Relaxed structures from a DFT study of these cases:
- an As dangling bond (backed by one Al, one Ga and one In) with added F near the interface of Al2O3 on As-terminated In0.5Ga0.5As(001)
- an As dangling bond (backed by one Al, one Ga and one In) near the interface of Al2O3 on As-terminated In0.5Ga0.5As(001)

They can include metastable forms and reference structures, such as a clean host or a free molecule. Learned potentials proposed many of the starting structures, and made any amorphous part.

A periodic cell (Al58As56FGa24H3In24O81, charge -2), relaxed in r2SCAN:
247
Lattice="11.849 0 0 0 11.7451 0 -0.5169 -0.4714 31.2563" pbc="T T T"
As 0.86 0.615 0.262
As 7.98 2.01 0.306
As 8.148 7.723 0.256
As 10.665 4.789 0.433
As 0.706 6.439 0.522
As 3.48 9.401 0.672
As 9.64 9.671 0.662
In 5.803 8.655 1.491
In -0.009 2.701 1.563
In 5.573 3.082 1.557
Ga 2.666 11.492 1.637
Ga 2.758 5.517 1.729
Ga 8.523 -0.026 1.762
Ga 9.023 5.903 1.871
In 11.743 8.559 1.878
As 4.145 1.318 3.015
As 10.105 1.339 3.126
As 7.381 4.355 3.064
As 4.203 7.096 3.087
As 7.246 10.117 3.195
As 1.449 4.091 3.282
As 1.418 10.097 3.313
As 10.151 7.268 3.517
Ga 8.688 2.788 4.543
In 5.735 5.679 4.637
Ga 2.838 8.562 4.609
In 5.657 11.629 4.608
Ga 2.852 2.687 4.655
In 11.736 5.6 4.741
In 11.602 11.573 4.669
Ga 8.65 8.726 4.753
As 1.432 1.259 6.125
As 7.322 1.326 6.069
As 4.18 4.182 6.143
As 10.021 4.2 6.135
As 1.471 7.146 6.144
As 7.287 7.189 6.146
As 4.132 10.1 6.111
As 10.04 10.147 6.205
Ga 8.673 -0.111 7.587
In 5.768 2.749 7.621
In 11.677 2.748 7.567
Ga 2.809 5.669 7.577
Ga 8.678 5.724 7.576
In 11.682 8.622 7.586
In 5.724 8.671 7.619
Ga 2.771 11.543 7.595
As 1.414 4.237 9.046
As 4.145 1.277 9.079
As 10.064 1.311 9.057
As 7.331 4.268 9.084
As 4.135 7.152 9.056
As 10.047 7.179 9.066
As 1.411 10.097 9.086
As 7.333 10.157 9.073
In 11.658 -0.156 10.53
Ga 2.78 2.778 10.508
Ga 8.725 2.801 10.499
In 11.63 5.675 10.512
Ga 2.771 8.594 10.521
Ga 8.695 8.686 10.532
In 5.757 -0.148 10.58
In 5.706 5.716 10.562
As 1.382 1.368 11.98
As 7.368 1.393 12.002
As 4.123 4.219 12.042
As 10.077 4.191 12.027
As 1.361 7.141 11.978
As 7.309 7.211 11.996
As 4.177 10.04 11.966
As 10.071 10.148 12.027
Ga 2.795 -0.17 13.284
Ga 8.665 5.691 13.386
Ga 8.757 -0.029 13.464
In 5.802 2.831 13.545
Ga 2.669 5.653 13.461
In -0.194 8.627 13.474
In -0.174 2.78 13.591
In 5.755 8.648 13.569
As 4.145 1.234 14.77
As 1.408 10.234 14.774
As 3.996 7.131 14.886
As 9.964 7.127 14.858
As 7.41 10.277 14.884
As 7.325 4.418 15.043
As 10.103 1.342 15.139
As 1.38 4.241 15.125
Ga 2.848 8.873 16.235
Ga 8.771 8.769 16.297
In 5.63 -0.192 16.379
Ga 2.796 2.52 16.391
Ga 8.681 2.93 16.488
In 5.508 5.752 16.523
In 11.521 5.781 16.479
In -0.106 -0.244 16.571
As 0.75 7.981 17.478
As 6.578 7.981 17.511
As 2.101 0.551 17.722
As 4.57 3.583 17.681
H 8.404 0.354 17.804
As 7.293 1.391 17.823
As 4.647 9.601 17.84
As 10.629 9.464 17.897
As 9.993 4.534 18.272
H 1.071 7.695 18.932
Al 3.046 3.98 19.404
O 9.658 -0.198 19.763
O 1.437 4.696 19.753
O 6.898 5.93 19.839
O 0.007 2.01 19.931
Al -0.138 3.793 19.883
Al 6.929 7.884 19.913
Al 1.582 1.091 20.006
Al 8.651 5.747 20.003
O 6.965 9.666 20.185
Al 7.446 1.796 20.275
O 4.562 0.366 20.406
O 2.791 2.465 20.395
O 8.788 7.529 20.401
Al 10.429 1.111 20.525
O 3.843 5.198 20.535
Al 8.376 10.71 20.517
O 9.131 2.376 20.558
Al 5.689 10.868 20.726
O 6.035 2.796 20.776
Al 4.428 1.97 20.878
Al 5.487 5.784 20.882
O 7.184 0.198 21.013
Al 2.16 5.876 21.022
O 5.466 7.558 21.084
O 1.153 -0.053 21.251
O 2.658 7.561 21.371
O 11.178 3.886 21.62
O 8.76 5.002 21.637
O 0.394 6.431 21.557
Al 9.868 8.287 21.661
O -0.281 8.954 21.777
O 9.154 9.914 21.888
Al 4.155 8.357 22.026
Al 9.341 3.359 22.061
O 4.785 10.059 22.074
O 10.557 0.825 22.305
Al 1.099 7.919 22.315
Al 0.67 10.464 22.342
O 6.235 5.163 22.411
O 4.308 2.782 22.546
Al 6.133 3.369 22.513
O 2.02 4.9 22.543
Al 0.199 5.054 22.634
O 7.78 2.61 22.667
Al 7.917 5.94 22.952
O 9.311 7.209 22.99
O 1.981 9.463 22.968
Al 2.77 3.467 23.136
Al 9.742 10.894 23.24
Al -0.383 1.942 23.371
O 1.271 2.618 23.441
Al 4.796 11.027 23.634
O 5.872 0.82 23.747
O 10.103 3.047 23.722
O 4.103 7.736 23.72
O 11.422 10.722 23.805
O 8.477 0.086 24.013
Al 7.46 1.538 24.05
O 1.172 7.422 24.023
O 3.544 0.555 24.194
O 7.093 7.155 24.161
O 11.403 5.24 24.299
O 6.11 3.168 24.351
O 8.286 4.897 24.426
O 6.15 10.094 24.421
Al 2.577 8.615 24.539
O 9.066 9.504 24.528
Al 4.63 1.981 24.582
Al 8.797 7.782 24.61
Al 5.416 7.218 24.794
O 3.3 3.392 24.851
O 3.775 9.984 24.865
O 0.027 1.356 24.987
Al 9.948 4.347 24.951
Al 7.737 10.519 24.999
Al 6.676 4.614 25.185
O 5.159 5.522 25.295
Al 0.706 6.25 25.253
Al -0.121 -0.312 25.401
Al 1.514 2.393 25.362
Al 3.033 -0.303 25.732
O 2.288 5.819 25.815
O 7.895 1.665 25.856
O 9.52 7.002 25.947
O 1.366 10.715 25.944
Al 5.355 9.843 26.041
Al 3.653 4.838 26.151
O 5.392 8.1 26.328
O 2.223 8.394 26.28
O 2.483 1.278 26.36
O 4.962 1.961 26.373
O 0.87 3.578 26.403
O 10.34 0.067 26.495
O 9.849 3.485 26.489
Al 9.537 1.692 26.645
O 7.157 10.273 26.629
O 6.824 4.055 26.816
O 0.207 6.798 26.842
Al 6.574 2.292 26.877
O 4.431 11.083 26.923
O 11.132 9.277 27.24
Al 10.493 7.604 27.271
Al 1.14 9.502 27.338
Al 2.079 6.896 27.41
Al 3.47 2.008 27.667
O 3.377 3.812 27.652
O 3.898 6.238 27.663
Al 10.646 10.836 28.003
Al 1.234 3.679 28.093
Al 5.147 7.47 28.069
O 8.524 8.441 28.323
Al 7.725 9.979 28.286
O 9.417 1.933 28.413
Al 9.78 3.704 28.372
Al 6.816 4.823 28.406
O 6.654 6.561 28.386
O 0.488 11.073 28.403
O 6.917 1.968 28.53
O 1.802 8.376 28.632
O 1.83 2.035 28.692
O 1.65 5.478 28.682
O 9.067 11.103 28.742
Al 4.757 11.17 28.697
O -0.421 4.103 28.788
O 8.522 4.895 28.798
O 4.662 9.036 28.764
O 10.36 6.756 28.854
O 4.482 1.275 28.962
Al 8.463 6.844 29.102
O 6.545 11.066 29.07
Al 3.788 5.006 29.212
O 2.985 10.975 29.222
Al 8.041 0.783 29.292
O 5.5 4.074 29.277
Al 1.551 0.394 29.415
Al -0.057 5.77 29.373
Al 3.063 9.198 29.597
Al 5.645 2.334 29.799
F 4.363 6.502 29.98
H 9.547 9.415 30.491
As 3.113 3.56 31.246

A periodic cell (Al58As56FGa24H3In24O81), relaxed in r2SCAN:
247
Lattice="11.849 0 0 0 11.7451 0 -0.5169 -0.4714 31.2563" pbc="T T T"
As 0.972 0.764 0.241
As 7.947 2.061 0.243
As 4.174 4.741 0.235
F 5.482 6.015 0.336
As 8.141 7.76 0.256
As 10.661 4.841 0.41
As 0.688 6.502 0.509
As 3.474 9.344 0.641
As 9.63 9.71 0.643
In 5.8 8.664 1.529
In 11.804 2.763 1.581
Ga 2.673 11.459 1.62
In 5.729 2.922 1.703
Ga 8.529 -0.007 1.759
Ga 2.634 5.737 1.948
Ga 9.01 5.953 1.857
In 11.704 8.611 1.903
As 4.118 1.291 3.035
As 10.088 1.383 3.119
As 7.393 4.425 3.111
As 4.199 7.205 3.214
As 7.252 10.15 3.202
As 1.43 4.11 3.313
As 1.405 10.136 3.319
As 10.144 7.281 3.524
Ga 8.691 2.83 4.581
Ga 2.859 2.715 4.694
In 5.725 5.713 4.708
Ga 2.805 8.64 4.699
In 5.674 11.644 4.652
In 11.593 11.62 4.683
In 11.725 5.64 4.793
Ga 8.657 8.753 4.771
As 1.428 1.29 6.143
As 7.33 1.357 6.087
As 4.178 4.197 6.179
As 10.025 4.223 6.169
As 1.457 7.181 6.187
As 7.296 7.227 6.173
As 4.136 10.145 6.16
As 10.044 10.177 6.214
Ga 8.676 -0.09 7.612
In 11.679 2.772 7.612
Ga 2.801 5.695 7.616
Ga 8.678 5.747 7.613
In 11.668 8.654 7.633
Ga 2.768 11.58 7.639
In 5.773 2.762 7.661
In 5.725 8.694 7.664
As 4.149 1.296 9.114
As 10.065 1.326 9.081
As 1.413 4.263 9.081
As 7.334 4.287 9.109
As 4.136 7.168 9.084
As 10.044 7.197 9.098
As 1.413 10.121 9.114
As 7.339 10.181 9.099
Ga 2.782 2.796 10.541
Ga 8.726 2.815 10.531
In 5.757 -0.14 10.621
In 11.656 -0.141 10.562
In 5.705 5.727 10.593
In 11.627 5.698 10.557
Ga 2.771 8.61 10.554
Ga 8.694 8.703 10.567
As 1.388 1.376 12.001
As 7.371 1.402 12.03
As 1.366 7.162 12.016
As 7.307 7.222 12.019
As 4.18 10.04 12.004
As 4.125 4.231 12.069
As 10.078 4.201 12.06
As 10.079 10.156 12.055
Ga 2.792 -0.165 13.312
Ga 8.66 5.707 13.413
Ga 8.762 -0.026 13.49
Ga 2.674 5.663 13.492
In -0.186 8.648 13.52
In -0.164 2.783 13.613
In 5.797 2.835 13.568
In 5.752 8.633 13.61
As 4.139 1.238 14.796
As 1.428 10.244 14.829
As 4.006 7.106 14.945
As 9.97 7.134 14.883
As 7.415 10.267 14.899
As 7.321 4.415 15.065
As 10.128 1.332 15.154
As 1.389 4.242 15.151
Ga 8.784 8.775 16.323
Ga 2.851 8.852 16.284
In 5.625 -0.21 16.377
Ga 2.784 2.515 16.417
Ga 8.7 2.923 16.472
In 11.526 5.779 16.493
In -0.09 -0.24 16.629
In 5.52 5.713 16.588
As 0.756 7.968 17.513
As 6.585 7.968 17.517
H 8.422 0.319 17.74
As 2.122 0.578 17.794
As 7.318 1.359 17.77
As 4.561 3.505 17.764
As 10.641 9.456 17.939
As 4.669 9.596 17.875
As 9.984 4.506 18.25
H 1.08 7.676 18.965
Al 3.006 3.957 19.441
O 9.609 -0.239 19.745
O 1.405 4.67 19.752
O 6.879 5.896 19.827
Al -0.169 3.754 19.864
Al 6.92 7.846 19.91
O -0.003 1.967 19.968
Al 8.633 5.709 19.976
Al 1.574 1.064 20.086
Al 7.467 1.749 20.196
O 6.943 9.619 20.189
O 4.524 0.363 20.317
O 8.774 7.485 20.403
Al 10.404 1.055 20.503
O 9.136 2.338 20.526
Al 8.336 10.672 20.518
O 3.821 5.168 20.56
Al 5.629 10.828 20.622
O 2.743 2.506 20.657
O 6.104 2.804 20.711
Al 4.502 1.977 20.759
Al 5.475 5.75 20.879
O 7.131 0.171 20.955
Al 2.13 5.847 21.041
O 5.456 7.519 21.087
O 1.143 -0.11 21.288
O 2.636 7.525 21.406
O 11.146 3.873 21.592
O 8.74 4.962 21.608
O 0.386 6.397 21.599
Al 9.851 8.246 21.659
O -0.301 8.9 21.842
O 9.133 9.872 21.881
Al 9.338 3.328 22.021
Al 4.145 8.323 22.009
O 4.738 10.04 22.013
O 10.5 0.743 22.283
O 6.24 5.136 22.409
Al 1.084 7.86 22.387
Al 0.658 10.408 22.372
O 4.417 2.662 22.499
Al 6.182 3.335 22.465
O 1.988 4.769 22.502
Al 0.187 4.995 22.63
O 7.799 2.556 22.651
Al 2.713 3.201 22.738
Al 7.925 5.904 22.924
O 9.296 7.163 22.989
O 1.941 9.403 23.032
Al 9.741 10.852 23.219
Al 11.414 1.846 23.341
O 1.241 2.423 23.306
Al 4.799 10.978 23.577
O 5.894 0.746 23.744
O 10.105 3.004 23.68
O 4.108 7.718 23.715
O 11.415 10.728 23.821
O 8.476 0.022 24.013
Al 7.476 1.479 24.017
O 3.537 0.514 24.115
O 1.236 7.303 24.087
O 7.098 7.07 24.224
O 6.117 3.151 24.316
O -0.403 5.174 24.318
Al 4.639 1.94 24.432
O 8.313 4.857 24.39
O 6.14 10.006 24.369
O 9.066 9.438 24.531
O 3.225 3.294 24.613
Al 8.82 7.716 24.625
Al 2.588 8.568 24.561
Al 5.402 7.184 24.78
O 3.773 9.966 24.848
Al 9.96 4.3 24.907
O -0.029 1.393 25.016
Al 7.722 10.443 24.961
Al 6.683 4.621 25.118
Al 1.529 2.383 25.209
O 5.121 5.479 25.264
Al 0.819 6.087 25.318
Al -0.128 -0.294 25.402
Al 3.026 -0.302 25.671
O 7.901 1.66 25.81
Al 3.607 4.613 25.798
O 2.478 5.893 25.935
O 1.361 10.733 25.938
O 9.584 6.955 25.956
Al 5.326 9.842 25.99
O 0.977 3.674 26.239
O 2.462 1.295 26.284
O 4.946 1.957 26.259
O 5.333 8.083 26.317
O 2.246 8.431 26.32
O 10.321 0.027 26.484
O 9.859 3.452 26.452
Al 9.532 1.658 26.601
O 7.117 10.245 26.596
Al 6.559 2.319 26.77
O 6.815 4.084 26.766
O 0.306 6.703 26.905
O 4.42 11.102 26.879
Al 10.591 7.537 27.25
O 11.155 9.237 27.268
Al 1.147 9.545 27.344
O 3.521 3.846 27.436
Al 3.509 2.026 27.533
Al 2.15 6.974 27.472
Al 1.098 3.642 27.976
Al 10.632 10.81 27.993
Al 5.211 7.605 28.052
O 3.837 6.513 28.246
Al 9.691 3.695 28.306
Al 7.7 9.999 28.259
O 9.383 1.918 28.372
O 6.903 2.006 28.434
Al 6.752 4.834 28.367
O 6.594 6.571 28.432
O 8.425 8.446 28.358
O 0.471 11.121 28.38
O 1.863 2.126 28.62
Al 4.756 11.2 28.646
O 11.353 4.086 28.689
O 1.687 5.27 28.702
O 1.779 8.432 28.662
O 9.056 11.099 28.724
O 8.463 4.896 28.773
O 10.351 6.737 28.84
O 4.707 9.145 28.783
O 4.457 1.323 28.901
Al 3.614 4.874 28.958
O 6.553 11.153 29.012
Al 8.448 6.846 29.103
Al 8.005 0.788 29.211
O 5.41 4.075 29.22
O 2.98 11.023 29.183
Al 1.564 0.45 29.349
Al -0.083 5.711 29.364
Al 3.063 9.261 29.59
Al 5.675 2.334 29.708
H 9.556 9.448 30.477

A periodic cell (Al58As56FGa24H3In24O81), relaxed in HSE06:
247
Lattice="11.849 0 0 0 11.7451 0 -0.5169 -0.4714 31.2563" pbc="T T T"
As 0.96 0.764 0.231
As 7.952 2.073 0.234
As 4.19 4.753 0.224
F 5.484 6.018 0.325
As 8.139 7.774 0.263
As 10.666 4.847 0.396
As 0.68 6.506 0.495
As 3.464 9.339 0.638
As 9.625 9.71 0.644
In 5.8 8.694 1.521
In 11.808 2.771 1.568
Ga 2.672 11.468 1.605
In 5.728 2.923 1.692
Ga 8.533 0.001 1.753
Ga 9.008 5.953 1.846
Ga 2.637 5.754 1.929
In 11.703 8.615 1.887
As 4.119 1.298 3.025
As 10.093 1.395 3.107
As 7.387 4.425 3.098
As 4.205 7.221 3.198
As 7.248 10.166 3.194
As 1.425 4.126 3.295
As 1.399 10.143 3.301
As 10.147 7.287 3.509
Ga 8.691 2.837 4.573
In 5.671 11.653 4.645
Ga 2.854 2.727 4.681
In 5.724 5.723 4.691
Ga 2.802 8.648 4.686
In 11.593 11.626 4.668
In 11.725 5.65 4.779
Ga 8.655 8.761 4.759
As 1.42 1.299 6.13
As 7.324 1.366 6.079
As 4.18 4.21 6.164
As 10.029 4.234 6.158
As 1.449 7.19 6.176
As 7.29 7.234 6.161
As 4.134 10.155 6.15
As 10.047 10.186 6.201
Ga 8.674 -0.082 7.604
In 5.769 2.774 7.648
In 11.676 2.782 7.601
Ga 2.799 5.705 7.606
Ga 8.677 5.757 7.604
In 5.722 8.703 7.649
In 11.666 8.664 7.622
Ga 2.764 11.592 7.631
As 4.15 1.309 9.104
As 10.067 1.336 9.073
As 1.406 4.272 9.072
As 7.326 4.296 9.1
As 4.138 7.18 9.074
As 10.047 7.209 9.09
As 1.405 10.132 9.105
As 7.332 10.187 9.089
Ga 2.779 2.809 10.535
Ga 8.722 2.824 10.523
In 11.626 5.709 10.548
Ga 2.768 8.623 10.546
In 5.755 -0.13 10.609
In 11.653 -0.13 10.556
In 5.702 5.738 10.583
Ga 8.692 8.713 10.56
As 1.38 1.387 11.995
As 7.362 1.41 12.024
As 1.36 7.173 12.01
As 7.298 7.232 12.012
As 4.183 10.054 11.996
As 10.079 10.167 12.05
As 4.127 4.245 12.063
As 10.078 4.214 12.051
Ga 2.792 -0.151 13.305
Ga 8.654 5.715 13.406
Ga 8.758 -0.016 13.486
Ga 2.672 5.677 13.489
In -0.189 8.658 13.514
In -0.17 2.796 13.604
In 5.793 2.843 13.561
In 5.747 8.645 13.602
As 4.136 1.254 14.797
As 1.427 10.254 14.821
As 4.009 7.123 14.943
As 9.969 7.144 14.875
As 7.401 10.276 14.895
As 10.128 1.346 15.148
As 1.378 4.257 15.145
As 7.311 4.424 15.06
Ga 8.78 8.787 16.31
Ga 2.847 8.867 16.284
In 5.619 -0.195 16.373
Ga 2.774 2.535 16.414
Ga 8.699 2.937 16.471
In 11.52 5.795 16.488
In -0.084 -0.223 16.609
In 5.513 5.723 16.581
As 0.737 7.989 17.494
As 6.573 7.979 17.51
H 8.426 0.328 17.731
As 2.129 0.58 17.784
As 7.318 1.365 17.763
As 4.567 3.511 17.758
As 10.64 9.48 17.911
As 4.678 9.606 17.867
As 9.99 4.511 18.247
H 1.058 7.696 18.946
Al 3.01 3.952 19.445
O 9.597 -0.23 19.743
O 1.411 4.663 19.755
O 6.88 5.904 19.828
Al -0.164 3.749 19.867
Al 6.916 7.848 19.906
O -0.006 1.963 19.965
Al 8.634 5.716 19.977
Al 1.567 1.053 20.081
Al 7.466 1.745 20.191
O 6.941 9.62 20.19
O 4.518 0.356 20.318
O 8.774 7.49 20.398
Al 10.399 1.056 20.503
O 9.132 2.341 20.523
Al 8.329 10.676 20.515
O 3.825 5.166 20.561
Al 5.624 10.824 20.618
O 2.748 2.499 20.662
O 6.1 2.794 20.71
Al 4.503 1.966 20.762
O 7.122 0.169 20.945
Al 5.477 5.752 20.877
Al 2.135 5.84 21.045
O 5.453 7.517 21.087
O 1.124 -0.123 21.277
O 2.636 7.52 21.406
O 11.149 3.867 21.592
O 8.744 4.962 21.605
O 0.397 6.384 21.601
Al 9.835 8.251 21.662
O -0.312 8.885 21.845
O 9.133 9.881 21.876
Al 9.338 3.327 22.017
Al 4.143 8.321 22.008
O 4.735 10.038 22.013
O 10.497 0.747 22.281
O 6.244 5.129 22.403
Al 1.082 7.851 22.384
Al 0.64 10.398 22.364
O 4.42 2.655 22.498
Al 6.183 3.328 22.461
O 1.995 4.761 22.5
O 7.798 2.553 22.648
Al 0.197 4.984 22.631
Al 2.717 3.193 22.726
Al 7.924 5.894 22.922
O 9.267 7.17 22.984
O 1.926 9.398 23.025
Al 9.73 10.854 23.222
Al 11.418 1.849 23.328
O 1.243 2.426 23.296
Al 4.793 10.977 23.578
O 10.107 3.004 23.672
O 4.103 7.723 23.713
O 5.894 0.745 23.751
O 11.404 10.728 23.818
O 8.467 0.023 24.017
Al 7.471 1.484 24.017
O 3.54 0.511 24.114
O 1.237 7.297 24.082
O 7.085 7.043 24.24
O 6.12 3.152 24.313
O -0.4 5.171 24.317
Al 4.638 1.938 24.431
O 8.318 4.854 24.385
O 6.126 10.004 24.369
O 9.041 9.437 24.518
O 3.224 3.29 24.604
Al 8.802 7.715 24.623
Al 2.578 8.568 24.552
Al 5.386 7.179 24.783
O 3.763 9.966 24.844
Al 9.963 4.291 24.898
O -0.017 1.394 24.997
Al 7.705 10.446 24.954
Al 6.677 4.635 25.102
Al 1.536 2.384 25.197
O 5.105 5.474 25.254
Al 0.817 6.091 25.317
Al -0.126 -0.286 25.394
Al 3.024 -0.301 25.666
O 7.898 1.667 25.807
Al 3.592 4.607 25.792
O 2.473 5.896 25.935
O 1.357 10.738 25.934
O 9.583 6.979 25.951
Al 5.315 9.838 25.988
O 0.989 3.673 26.228
O 2.464 1.297 26.274
O 4.943 1.968 26.254
O 5.322 8.081 26.315
O 2.227 8.433 26.307
O 9.859 3.451 26.446
O 10.332 0.048 26.482
Al 9.523 1.666 26.603
O 7.106 10.24 26.589
Al 6.555 2.337 26.755
O 6.812 4.101 26.752
O 0.303 6.705 26.905
O 4.415 11.102 26.871
Al 10.591 7.545 27.245
O 11.15 9.245 27.266
Al 1.14 9.549 27.337
O 3.51 3.846 27.431
Al 3.505 2.028 27.525
Al 2.148 6.983 27.464
Al 1.106 3.645 27.964
Al 10.634 10.821 27.985
Al 5.205 7.608 28.051
O 3.83 6.517 28.244
Al 7.696 10.008 28.249
Al 9.688 3.704 28.302
O 9.375 1.929 28.369
O 6.9 2.017 28.417
Al 6.749 4.841 28.356
O 6.588 6.575 28.433
O 8.411 8.456 28.369
O 0.472 11.119 28.377
O 1.863 2.126 28.61
O 1.786 8.442 28.648
Al 4.755 11.208 28.635
O 11.354 4.09 28.67
O 1.686 5.267 28.7
O 9.052 11.11 28.704
O 8.458 4.904 28.763
O 10.344 6.742 28.829
O 4.708 9.149 28.779
O 4.457 1.328 28.891
Al 3.608 4.876 28.948
O 6.551 11.163 29.001
Al 8.44 6.857 29.101
Al 7.997 0.797 29.197
O 5.407 4.079 29.205
O 2.986 11.031 29.182
Al 1.564 0.452 29.343
Al -0.088 5.712 29.346
Al 3.065 9.269 29.583
Al 5.675 2.34 29.689
H 9.533 9.462 30.475

A periodic cell (Al58As56FGa24H3In24O81, charge -1, net moment 1 μB), relaxed in HSE06:
247
Lattice="11.849 0 0 0 11.7451 0 -0.5169 -0.4714 31.2563" pbc="T T T"
As 0.879 0.598 0.265
As 7.978 2.004 0.32
As 8.196 7.68 0.278
As 10.675 4.75 0.4
As 0.703 6.396 0.481
As 4.041 9.955 0.644
As 9.645 9.645 0.664
In 5.599 3.053 1.547
In -0.007 2.689 1.563
Ga 2.763 5.412 1.642
In 5.971 8.52 1.621
Ga 2.648 11.657 1.762
Ga 8.534 11.712 1.751
Ga 9.058 5.86 1.874
In 11.728 8.504 1.854
As 7.39 4.342 3.046
As 4.155 7.083 2.998
As 10.121 1.326 3.112
As 4.2 1.36 3.094
As 1.453 10.045 3.244
As 7.308 10.12 3.24
As 1.454 4.082 3.272
As 10.176 7.239 3.521
Ga 8.707 2.78 4.543
In 5.758 5.71 4.587
Ga 2.86 8.557 4.609
In 5.688 11.605 4.646
In 11.648 11.562 4.626
Ga 2.868 2.721 4.691
In 11.762 5.589 4.749
Ga 8.705 8.725 4.78
As 1.448 1.249 6.111
As 7.345 1.326 6.07
As 4.214 4.231 6.127
As 10.043 4.19 6.13
As 1.489 7.144 6.137
As 7.3 7.192 6.129
As 4.151 10.081 6.114
As 10.106 10.153 6.199
Ga 8.71 -0.112 7.583
In 11.692 2.733 7.566
In 5.787 2.766 7.607
Ga 2.833 5.683 7.588
Ga 8.691 5.715 7.57
In 11.715 8.621 7.599
In 5.747 8.66 7.627
Ga 2.786 11.539 7.598
As 1.426 4.236 9.031
As 4.169 1.285 9.059
As 10.088 1.308 9.062
As 7.343 4.269 9.081
As 4.159 7.156 9.066
As 10.066 7.175 9.052
As 1.43 10.098 9.094
As 7.356 10.156 9.058
In -0.174 -0.159 10.54
Ga 2.795 2.78 10.502
Ga 8.738 2.798 10.503
In 11.646 5.673 10.507
Ga 2.791 8.598 10.535
Ga 8.714 8.684 10.529
In 5.778 -0.145 10.565
In 5.722 5.711 10.569
As 1.394 1.372 11.976
As 7.373 1.39 12
As 4.139 4.216 12.041
As 10.095 4.194 12.023
As 1.371 7.14 11.977
As 7.319 7.213 11.991
As 4.204 10.049 11.964
As 10.088 10.143 12.027
Ga 2.811 -0.164 13.283
Ga 8.673 5.692 13.385
Ga 8.767 -0.033 13.465
In 5.808 2.825 13.545
Ga 2.681 5.652 13.466
In -0.18 8.624 13.479
In -0.162 2.782 13.588
In 5.768 8.645 13.569
As 4.152 1.24 14.78
As 1.423 10.235 14.77
As 4.014 7.131 14.89
As 9.978 7.126 14.856
As 7.41 10.271 14.884
As 7.323 4.417 15.039
As 10.118 1.344 15.131
As 1.382 4.243 15.128
Ga 2.853 8.872 16.24
Ga 8.78 8.767 16.293
In 5.632 -0.195 16.373
Ga 2.791 2.521 16.401
Ga 8.691 2.935 16.482
In 5.51 5.743 16.53
In 11.526 5.784 16.48
In -0.09 -0.24 16.558
As 0.746 7.987 17.465
As 6.576 7.979 17.505
As 2.112 0.541 17.728
As 4.572 3.571 17.702
H 8.42 0.349 17.779
As 7.304 1.38 17.799
As 4.665 9.598 17.835
As 10.642 9.474 17.876
As 9.993 4.528 18.265
H 1.071 7.705 18.917
Al 3.03 3.971 19.419
O 9.633 -0.21 19.758
O 1.425 4.686 19.763
O 6.888 5.929 19.845
O -0.004 1.989 19.938
Al -0.146 3.773 19.882
Al 6.917 7.873 19.911
Al 1.57 1.066 20.019
Al 8.641 5.743 20.003
Al 7.444 1.771 20.244
O 6.953 9.65 20.191
O 4.554 0.353 20.376
O 2.777 2.458 20.435
O 8.781 7.521 20.406
Al 10.412 1.092 20.519
Al 8.358 10.699 20.518
O 9.12 2.361 20.551
O 3.83 5.188 20.55
Al 5.67 10.85 20.703
Al 4.444 1.959 20.833
O 6.049 2.783 20.759
Al 5.476 5.778 20.885
O 7.162 0.184 20.996
Al 2.146 5.862 21.04
O 5.45 7.547 21.09
O 1.129 -0.083 21.257
O 2.642 7.546 21.398
O 11.164 3.874 21.613
O 8.751 4.991 21.633
O 0.394 6.414 21.586
Al 9.844 8.28 21.674
O -0.303 8.924 21.82
O 9.143 9.912 21.89
Al 9.329 3.346 22.046
Al 4.141 8.347 22.029
O 4.76 10.054 22.063
O 10.529 0.801 22.299
O 6.229 5.147 22.409
Al 1.087 7.894 22.358
Al 0.646 10.441 22.355
O 4.329 2.736 22.522
Al 6.138 3.35 22.496
O 2 4.844 22.537
Al 0.187 5.028 22.636
O 7.777 2.597 22.674
Al 7.91 5.919 22.95
Al 2.749 3.374 23.033
O 9.276 7.2 22.995
O 1.944 9.441 23.005
Al 9.725 10.893 23.241
Al 11.44 1.909 23.358
O 1.259 2.54 23.407
Al 4.784 11.018 23.619
O 10.099 3.035 23.701
O 4.091 7.736 23.726
O 5.872 0.807 23.758
O 11.403 10.737 23.819
O 8.473 0.087 24.036
Al 7.451 1.536 24.059
O 1.195 7.376 24.062
O 3.542 0.545 24.177
O 7.074 7.107 24.19
O 6.1 3.17 24.341
O 11.417 5.214 24.313
O 8.291 4.883 24.426
O 6.134 10.089 24.406
Al 4.633 1.965 24.548
O 9.032 9.493 24.52
Al 8.775 7.771 24.614
Al 2.565 8.6 24.564
O 3.275 3.363 24.768
Al 5.39 7.194 24.785
Al 9.949 4.318 24.931
O 3.759 9.984 24.866
O -0.014 1.377 25.003
Al 7.715 10.514 24.992
Al 6.668 4.621 25.169
Al 1.491 2.39 25.317
O 5.128 5.504 25.315
Al 0.76 6.176 25.285
Al -0.139 -0.296 25.413
Al 3.017 -0.295 25.715
O 7.863 1.669 25.872
O 2.38 5.873 25.864
Al 3.616 4.706 26.021
O 9.515 7.031 25.961
Al 5.333 9.862 26.016
O 1.348 10.737 25.964
O 2.468 1.297 26.325
O 4.94 1.995 26.349
O 0.923 3.649 26.327
O 5.381 8.114 26.294
O 2.216 8.426 26.322
O 10.325 0.07 26.509
O 9.847 3.468 26.472
Al 9.506 1.687 26.648
O 7.124 10.283 26.621
O 6.809 4.082 26.81
Al 6.547 2.325 26.881
O 0.245 6.764 26.86
O 4.416 11.103 26.905
Al 10.548 7.585 27.24
O 11.13 9.272 27.265
Al 2.134 6.921 27.45
Al 1.129 9.529 27.365
Al 3.448 2.046 27.626
O 3.38 3.849 27.599
O 3.883 6.382 27.89
Al 1.226 3.711 28.042
Al 5.193 7.546 28.001
Al 10.618 10.836 28.012
Al 9.742 3.721 28.348
Al 7.688 10.031 28.286
O 9.36 1.958 28.406
Al 6.779 4.844 28.404
O 6.627 6.584 28.41
O 8.428 8.489 28.395
O 0.458 11.09 28.42
O 1.8 2.062 28.642
O 6.863 2.052 28.556
O -0.445 4.12 28.717
O 1.648 5.457 28.692
O 1.791 8.407 28.682
O 9.04 11.138 28.742
Al 4.743 11.237 28.667
O 8.495 4.923 28.778
O 10.339 6.781 28.828
O 4.695 9.067 28.765
O 4.442 1.316 28.933
O 6.524 11.153 29.042
Al 8.441 6.867 29.075
O 2.976 10.989 29.2
Al 7.983 0.823 29.279
O 5.452 4.153 29.3
Al 3.719 5.067 29.268
Al -0.077 5.774 29.325
Al 1.542 0.424 29.395
Al 3.094 9.212 29.56
Al 5.559 2.41 29.803
F 4.02 6.378 30.369
H 9.522 9.38 30.484
As 3.093 3.368 31.215
